Relaxed structures from a DFT study of the reaction N2(g) → N2* (addition to dangling bonds; one N atom bonds to each site) at two top atoms that surface each other across a trough (bare Si and bare C) on otherwise H-covered 4H-SiC(11-20)

They can include metastable forms and reference structures, such as a clean host or a free molecule. Learned potentials proposed many of the starting structures, and made any amorphous part.

A slab (C40H30N2Si40), relaxed in r2SCAN+rVV10 with the first 32 atoms held:
112
Lattice="10.6518 0 0 0 10.0684 0 0 0 22.5" pbc="T T F"
H 0.185 2.021 6
H 5.511 2.021 6
H 3.736 4.538 6
H 9.062 4.538 6
H 1.59 7.055 6
H 6.916 7.055 6
H 3.365 9.572 6
H 8.691 9.572 6
H 3.172 2.25 6.335
H 8.498 2.25 6.335
H 1.397 4.767 6.335
H 6.723 4.767 6.335
H 3.929 7.284 6.335
H 9.255 7.284 6.335
H 0.379 9.801 6.335
H 5.704 9.801 6.335
Si 2.663 0 7.217
Si 7.989 0 7.217
C 2.663 1.89 7.217
C 7.989 1.89 7.217
Si 0.888 2.517 7.217
Si 6.213 2.517 7.217
C 0.888 4.407 7.217
C 6.213 4.407 7.217
Si 4.438 5.034 7.217
Si 9.764 5.034 7.217
C 4.438 6.924 7.217
C 9.764 6.924 7.217
Si 0.888 7.551 7.217
Si 6.213 7.551 7.217
C 0.888 9.441 7.217
C 6.213 9.441 7.217
Si 5.319 0.003 8.74
Si 10.64 0.004 8.737
C 5.328 1.896 8.746
C 10.648 1.894 8.741
Si 3.556 2.521 8.734
Si 8.88 2.521 8.743
C 3.555 4.401 8.732
Si 1.782 5.04 8.733
Si 7.115 5.037 8.745
C 1.775 6.931 8.743
C 7.103 6.928 8.745
Si 3.547 7.556 8.736
Si 8.871 7.554 8.742
C 3.547 9.436 8.743
C 8.871 9.436 8.747
C 8.881 4.402 8.753
Si 2.654 0.002 10.272
Si 7.986 0.002 10.286
C 2.657 1.892 10.264
C 7.996 1.897 10.285
Si 0.885 2.52 10.274
Si 6.223 2.518 10.283
C 0.877 4.406 10.262
C 6.235 4.405 10.29
Si 4.46 5.037 10.251
Si 9.756 5.038 10.298
C 4.442 6.928 10.267
C 9.756 6.929 10.284
Si 6.214 7.55 10.283
Si 0.878 7.557 10.277
C 0.877 9.444 10.274
C 6.213 9.437 10.276
C 3.554 4.397 11.739
Si 10.642 0.009 11.815
C 5.322 1.887 11.811
C 10.65 1.905 11.821
Si 3.558 2.518 11.786
Si 8.877 2.528 11.832
Si 1.802 5.042 11.761
C 1.779 6.93 11.803
C 7.097 6.921 11.833
Si 8.871 7.55 11.83
Si 3.543 7.561 11.796
C 3.549 9.438 11.804
C 8.872 9.438 11.828
Si 5.318 10.067 11.809
C 8.891 4.408 11.878
Si 7.084 5.033 11.867
Si 2.664 0.013 13.33
Si 7.97 0.016 13.35
C 2.665 1.882 13.304
C 7.95 1.893 13.332
Si 0.922 2.525 13.333
C 1.02 4.416 13.34
Si 4.313 5.06 13.293
C 4.433 6.923 13.313
C 9.8 6.918 13.332
Si 0.894 7.57 13.336
Si 6.191 7.554 13.349
C 0.916 9.432 13.306
C 6.226 9.416 13.317
Si 6.184 2.51 13.356
C 6.072 4.378 13.374
Si 9.861 5.046 13.398
H 3.175 2.234 14.207
H 8.455 2.26 14.234
H 3.914 7.295 14.207
H 9.306 7.284 14.24
H 0.41 9.771 14.22
H 5.71 9.768 14.22
H 6.569 4.736 14.287
H 5.504 1.991 14.578
H 0.222 2.106 14.579
N 1.881 4.63 14.642
N 3.116 4.754 14.622
H 1.579 7.128 14.576
H 6.874 7.083 14.589
H 3.349 9.616 14.569
H 8.659 9.622 14.589
H 9.214 4.565 14.651

A slab (C40H30N2Si40), relaxed in r2SCAN+rVV10 with the first 32 atoms held:
112
Lattice="10.6518 0 0 0 10.0684 0 0 0 22.5" pbc="T T F"
H 0.185 2.021 6
H 5.511 2.021 6
H 3.736 4.538 6
H 9.062 4.538 6
H 1.59 7.055 6
H 6.916 7.055 6
H 3.365 9.572 6
H 8.691 9.572 6
H 3.172 2.25 6.335
H 8.498 2.25 6.335
H 1.397 4.767 6.335
H 6.723 4.767 6.335
H 3.929 7.284 6.335
H 9.255 7.284 6.335
H 0.379 9.801 6.335
H 5.704 9.801 6.335
Si 2.663 0 7.217
Si 7.989 0 7.217
C 2.663 1.89 7.217
C 7.989 1.89 7.217
Si 0.888 2.517 7.217
Si 6.213 2.517 7.217
C 0.888 4.407 7.217
C 6.213 4.407 7.217
Si 4.438 5.034 7.217
Si 9.764 5.034 7.217
C 4.438 6.924 7.217
C 9.764 6.924 7.217
Si 0.888 7.551 7.217
Si 6.213 7.551 7.217
C 0.888 9.441 7.217
C 6.213 9.441 7.217
Si 5.318 0.004 8.739
Si 10.642 0.004 8.738
C 5.326 1.895 8.745
C 10.65 1.894 8.742
Si 3.554 2.52 8.738
Si 8.881 2.521 8.741
C 3.554 4.401 8.742
C 8.88 4.402 8.749
Si 1.78 5.039 8.736
Si 7.113 5.037 8.741
C 1.776 6.93 8.742
C 7.102 6.928 8.744
Si 3.545 7.557 8.735
Si 8.873 7.555 8.741
C 3.547 9.437 8.744
C 8.872 9.436 8.746
Si 2.654 0.003 10.275
Si 7.987 0.002 10.282
C 2.661 1.896 10.272
C 7.993 1.896 10.28
Si 0.885 2.522 10.28
Si 6.221 2.518 10.279
C 0.889 4.407 10.261
C 6.221 4.407 10.283
Si 4.448 5.039 10.263
Si 9.766 5.035 10.29
C 4.439 6.929 10.27
C 9.761 6.928 10.279
Si 0.882 7.555 10.278
Si 6.214 7.553 10.279
C 0.881 9.441 10.273
C 6.211 9.439 10.275
Si 5.318 0.002 11.808
Si 10.644 0.006 11.813
C 5.325 1.891 11.814
C 10.65 1.89 11.817
Si 3.555 2.513 11.805
Si 8.886 2.527 11.819
C 3.547 4.401 11.796
C 8.882 4.407 11.846
Si 1.762 5.035 11.812
Si 7.112 5.035 11.828
C 1.778 6.929 11.81
C 7.103 6.923 11.822
Si 3.536 7.565 11.793
Si 8.878 7.552 11.822
C 3.549 9.44 11.81
C 8.873 9.436 11.821
Si 4.444 5.084 13.246
Si 2.651 0.013 13.333
Si 7.984 0.017 13.343
C 2.652 1.881 13.312
C 7.965 1.891 13.325
Si 6.209 2.51 13.344
Si 0.906 2.56 13.338
C 0.913 4.392 13.296
C 6.146 4.381 13.349
C 4.455 6.931 13.309
C 9.791 6.919 13.327
Si 0.887 7.558 13.341
Si 6.215 7.568 13.339
C 0.911 9.421 13.309
C 6.235 9.425 13.315
Si 9.842 5.043 13.378
H 3.171 2.219 14.215
H 8.475 2.261 14.223
H 6.658 4.747 14.248
H 3.937 7.29 14.206
H 9.289 7.288 14.23
H 0.402 9.772 14.216
H 5.719 9.771 14.22
H 5.517 2.031 14.578
H 0.214 2.075 14.572
H 9.129 4.576 14.606
H 1.581 7.116 14.583
H 6.885 7.091 14.584
H 3.344 9.614 14.569
H 8.665 9.62 14.585
N 3.379 4.738 14.729
N 2.248 4.65 14.961

A slab (C40H30N2Si40), relaxed in r2SCAN+rVV10 with the first 32 atoms held:
112
Lattice="10.6518 0 0 0 10.0684 0 0 0 22.5" pbc="T T F"
H 0.185 2.021 6
H 5.511 2.021 6
H 3.736 4.538 6
H 9.062 4.538 6
H 1.59 7.055 6
H 6.916 7.055 6
H 3.365 9.572 6
H 8.691 9.572 6
H 3.172 2.25 6.335
H 8.498 2.25 6.335
H 1.397 4.767 6.335
H 6.723 4.767 6.335
H 3.929 7.284 6.335
H 9.255 7.284 6.335
H 0.379 9.801 6.335
H 5.704 9.801 6.335
Si 2.663 0 7.217
Si 7.989 0 7.217
C 2.663 1.89 7.217
C 7.989 1.89 7.217
Si 0.888 2.517 7.217
Si 6.213 2.517 7.217
C 0.888 4.407 7.217
C 6.213 4.407 7.217
Si 4.438 5.034 7.217
Si 9.764 5.034 7.217
C 4.438 6.924 7.217
C 9.764 6.924 7.217
Si 0.888 7.551 7.217
Si 6.213 7.551 7.217
C 0.888 9.441 7.217
C 6.213 9.441 7.217
Si 5.317 0.003 8.738
Si 10.643 0.005 8.74
C 0 1.895 8.743
C 5.325 1.895 8.745
Si 3.553 2.519 8.739
Si 8.883 2.521 8.741
C 3.551 4.4 8.74
C 8.881 4.402 8.748
Si 1.777 5.039 8.739
Si 7.115 5.037 8.738
C 1.775 6.93 8.743
C 7.102 6.928 8.745
Si 3.542 7.557 8.734
Si 8.874 7.555 8.742
C 3.547 9.437 8.745
C 8.872 9.436 8.746
Si 2.651 0.004 10.275
Si 7.988 0.003 10.282
C 2.662 1.896 10.274
C 7.994 1.895 10.279
Si 0.883 2.526 10.287
Si 6.224 2.517 10.277
C 0.895 4.41 10.263
C 6.218 4.406 10.278
Si 4.445 5.038 10.254
Si 9.77 5.033 10.29
C 4.437 6.929 10.272
C 9.761 6.928 10.28
Si 0.882 7.554 10.281
Si 6.213 7.554 10.278
C 0.88 9.441 10.274
C 6.211 9.439 10.275
Si 5.317 0 11.807
Si 10.646 0.011 11.816
C 0.003 1.891 11.825
C 5.326 1.89 11.814
Si 3.554 2.507 11.807
Si 8.893 2.528 11.818
C 3.544 4.397 11.796
C 8.877 4.407 11.84
Si 1.746 5.032 11.846
Si 7.122 5.037 11.809
C 1.775 6.929 11.813
C 7.101 6.923 11.824
Si 3.523 7.567 11.787
Si 8.883 7.552 11.825
C 3.548 9.44 11.813
C 8.873 9.435 11.821
Si 4.482 5.099 13.172
Si 2.645 0.017 13.334
Si 7.986 0.015 13.341
C 2.653 1.885 13.315
C 7.968 1.889 13.325
Si 6.216 2.502 13.339
C 0.907 4.405 13.311
C 6.154 4.377 13.345
C 4.447 6.926 13.313
C 9.791 6.919 13.33
Si 6.217 7.568 13.339
C 0.91 9.42 13.311
C 6.233 9.424 13.316
Si 0.912 2.597 13.355
Si 9.856 5.037 13.376
Si 0.889 7.554 13.351
H 3.179 2.215 14.217
H 8.48 2.259 14.221
H 6.671 4.76 14.234
H 3.92 7.277 14.206
H 9.285 7.284 14.231
H 0.401 9.778 14.216
H 5.717 9.77 14.221
H 5.522 2.041 14.581
H 0.22 2.066 14.574
H 9.103 4.578 14.586
H 1.593 7.13 14.595
H 6.876 7.086 14.589
H 3.343 9.615 14.57
H 8.662 9.618 14.587
N 3.446 4.654 14.824
N 3.398 4.542 15.925
